Relaxed surfaces of IrMn3 (I4/mmm)

Miller indices refer to the conventional cell with roughly a = 3.8 Å, c = 7.6 Å. A slab's termination, or an adsorbate's site, needn't be the most stable one. Unless it was free, the lattice is the bulk crystal's, which may come from another functional.

A (112) slab (10 Ir and 30 Mn atoms), relaxed in r2SCAN:
40
Lattice="5.3649 0 0 0.2677 9.4227 0 0 0 23.1897" pbc="T T F"
Mn 1.589 0.589 7.148
Mn 3.046 2.961 7.073
Mn 1.723 5.3 7.148
Mn 3.179 7.672 7.073
Mn 4.341 0.655 7.164
Mn 4.474 5.367 7.164
Ir 0.361 2.997 7.333
Ir 0.495 7.709 7.333
Mn 0.145 1.497 9.41
Ir 2.831 1.512 9.356
Mn 4.208 3.83 9.354
Mn 1.561 3.912 9.423
Mn 0.279 6.208 9.41
Ir 2.964 6.224 9.356
Mn 4.342 8.541 9.354
Mn 1.695 8.623 9.423
Ir 0 0 11.595
Mn 2.682 0 11.595
Mn 1.414 2.315 11.564
Mn 4.085 2.396 11.626
Ir 0.134 4.711 11.595
Mn 2.816 4.711 11.595
Mn 1.547 7.027 11.564
Mn 4.219 7.107 11.626
Mn 3.938 0.799 13.767
Mn 1.29 0.882 13.836
Ir 2.668 3.199 13.834
Mn 5.353 3.214 13.78
Mn 4.072 5.511 13.767
Mn 1.424 5.593 13.836
Ir 2.802 7.91 13.834
Mn 5.487 7.926 13.78
Ir 5.138 1.714 15.857
Ir 5.271 6.425 15.857
Mn 1.158 4.056 16.025
Mn 3.91 4.123 16.041
Mn 1.292 8.767 16.025
Mn 4.043 8.834 16.041
Mn 2.453 1.751 16.117
Mn 2.587 6.462 16.117

A (111) slab (20 Ir and 60 Mn atoms, net moment 0.3 μB), relaxed in r2SCAN:
80
Lattice="5.3649 0 0 0.2677 16.4018 0 0 0 26.9805" pbc="T T F"
Mn 0.295 12.792 7.099
Ir 3.032 12.631 7.435
Mn 4.285 10.379 7.784
Mn 1.632 10.473 7.758
Mn 1.525 2.226 7.892
Mn 4.201 2.28 7.898
Mn 3.021 16.298 8.236
Mn 0.225 8.116 8.333
Ir 0.087 0.052 8.545
Ir 2.903 8.214 8.561
Mn 4.117 5.824 8.995
Mn 1.495 5.911 9.022
Mn 1.562 14.095 9.009
Mn 4.286 14.203 9.083
Ir 2.732 3.671 9.675
Ir 5.55 11.865 9.661
Mn 5.419 3.642 9.76
Mn 2.857 11.836 9.763
Mn 3.946 1.324 10.308
Mn 1.408 9.538 10.296
Mn 4.127 9.639 10.343
Mn 1.3 1.423 10.37
Ir 5.368 7.295 10.9
Ir 2.83 15.513 10.945
Mn 2.689 7.305 10.957
Mn 5.518 15.516 10.982
Mn 1.279 5.016 11.584
Mn 3.968 5.108 11.609
Mn 4.103 13.21 11.571
Mn 1.414 13.306 11.606
Mn 2.56 2.801 12.209
Mn 5.385 10.991 12.202
Ir 5.236 2.785 12.263
Ir 2.7 10.974 12.252
Mn 1.142 0.47 12.849
Mn 3.965 8.661 12.823
Mn 3.822 0.561 12.874
Mn 1.276 8.75 12.853
Ir 2.549 6.45 13.49
Mn 5.231 6.45 13.49
Mn 2.682 14.651 13.49
Ir 5.365 14.651 13.49
Mn 3.821 4.15 14.127
Mn 1.275 12.34 14.106
Mn 3.955 12.431 14.131
Mn 1.132 4.24 14.158
Ir 2.397 1.927 14.729
Ir 5.226 10.116 14.718
Mn 5.077 1.91 14.778
Mn 2.538 10.1 14.772
Mn 1.129 7.793 15.371
Mn 3.819 7.885 15.396
Mn 3.951 15.997 15.374
Mn 1.262 16.093 15.41
Mn 2.408 5.595 16.023
Ir 2.535 13.79 16.036
Mn 5.211 13.787 15.998
Ir 5.094 5.606 16.081
Mn 0.97 3.262 16.637
Mn 3.797 11.478 16.611
Mn 3.689 3.363 16.685
Mn 1.151 11.577 16.672
Mn 2.24 1.064 17.218
Mn 5.043 9.259 17.22
Ir 4.912 1.036 17.32
Ir 2.365 9.23 17.306
Mn 1.079 15.099 17.898
Mn 3.602 6.99 17.958
Mn 0.981 7.077 17.985
Mn 3.803 15.208 17.971
Ir 2.195 4.687 18.42
Ir 5.01 12.849 18.435
Mn 4.872 4.784 18.647
Mn 2.344 13.005 18.744
Mn 0.896 10.621 19.083
Mn 3.572 10.675 19.089
Mn 3.466 2.428 19.222
Mn 0.812 2.522 19.197
Ir 2.065 0.27 19.545
Mn 4.802 0.109 19.882

A (110) slab (8 Ir and 24 Mn atoms), relaxed in r2SCAN:
32
Lattice="5.3649 0 0 0 7.7509 0 0 0 25.0363" pbc="T T F"
Mn 2.762 0 7.121
Ir 0.111 0 7.468
Mn 4.073 1.971 8.457
Mn 1.355 2.07 8.504
Mn 1.355 5.681 8.504
Mn 4.073 5.78 8.457
Ir 2.601 0 9.756
Mn 5.281 0 9.901
Mn 2.642 3.875 9.881
Ir 5.308 3.875 9.852
Mn 1.177 1.866 11.178
Mn 3.841 1.965 11.172
Mn 3.841 5.786 11.172
Mn 1.177 5.885 11.178
Mn 2.441 0 12.526
Ir 5.122 0 12.545
Ir 2.39 3.875 12.491
Mn 5.071 3.875 12.51
Mn 3.671 1.911 13.864
Mn 0.97 2.009 13.858
Mn 0.97 5.741 13.858
Mn 3.671 5.84 13.864
Mn 2.231 3.875 15.135
Ir 2.204 0 15.184
Mn 4.869 0 15.155
Ir 4.911 3.875 15.28
Mn 0.792 1.805 16.532
Mn 0.792 5.946 16.532
Mn 3.439 1.904 16.579
Mn 3.439 5.847 16.579
Ir 2.036 3.875 17.568
Mn 4.749 3.875 17.915

A (213) slab (16 Ir and 48 Mn atoms), relaxed in r2SCAN:
64
Lattice="8.3546 0 0 -1.4647 9.312 0 0 0 25.7756" pbc="T T F"
Mn 7.594 1.569 7.164
Mn 0.08 4.21 7.483
Mn -0.721 8.568 7.546
Ir 1.671 1.936 7.998
Ir 1.058 6.565 8.056
Mn 2.639 4.438 8.207
Mn 1.852 9.14 8.178
Mn 4.352 2.425 8.421
Mn 3.593 7.093 8.453
Mn 5.298 5.032 8.848
Mn 5.997 0.328 8.908
Ir 6.859 2.903 9.25
Ir 6.083 7.539 9.362
Mn 0.152 0.738 9.72
Mn -0.592 5.444 9.697
Mn 1.046 3.377 10.046
Mn 0.326 8.024 10.075
Mn 2.724 1.308 10.343
Mn 2.004 5.959 10.381
Ir 3.632 3.804 10.691
Ir 2.887 8.478 10.692
Mn 5.248 1.683 11.081
Mn 4.503 6.319 11.095
Mn 6.147 4.299 11.445
Mn 5.411 8.954 11.462
Mn 7.774 2.26 11.769
Mn 7.055 6.911 11.796
Ir 1.054 0.129 12.199
Ir 0.319 4.776 12.195
Mn 1.978 2.651 12.562
Mn 1.249 7.304 12.581
Mn 3.615 0.599 12.878
Mn 2.886 5.233 12.897
Mn 4.523 3.181 13.213
Mn 3.787 7.84 13.194
Ir 6.182 1.056 13.581
Ir 5.447 5.702 13.576
Mn 7.082 3.571 14.006
Mn 6.336 8.233 13.979
Mn 0.354 1.533 14.33
Mn -0.374 6.19 14.313
Mn 1.253 4.149 14.694
Mn 0.534 8.825 14.681
Ir 2.869 2.027 15.085
Ir 2.149 6.666 15.083
Mn 3.777 4.524 15.432
Mn 3.033 9.184 15.394
Mn 5.455 2.455 15.729
Mn 4.71 7.119 15.701
Mn 7.093 0.388 16.078
Mn 6.35 5.093 16.056
Ir -1.046 7.604 16.414
Ir -0.357 2.929 16.525
Mn 1.203 0.799 16.927
Mn 0.505 5.503 16.867
Mn 1.444 8.05 17.322
Mn 2.149 3.406 17.354
Mn 3.862 1.394 17.568
Mn 3.185 6.004 17.597
Ir 3.979 8.579 17.72
Ir 4.83 3.896 17.777
Mn 5.757 6.576 18.23
Mn 6.421 1.621 18.292
Mn 7.262 4.263 18.611
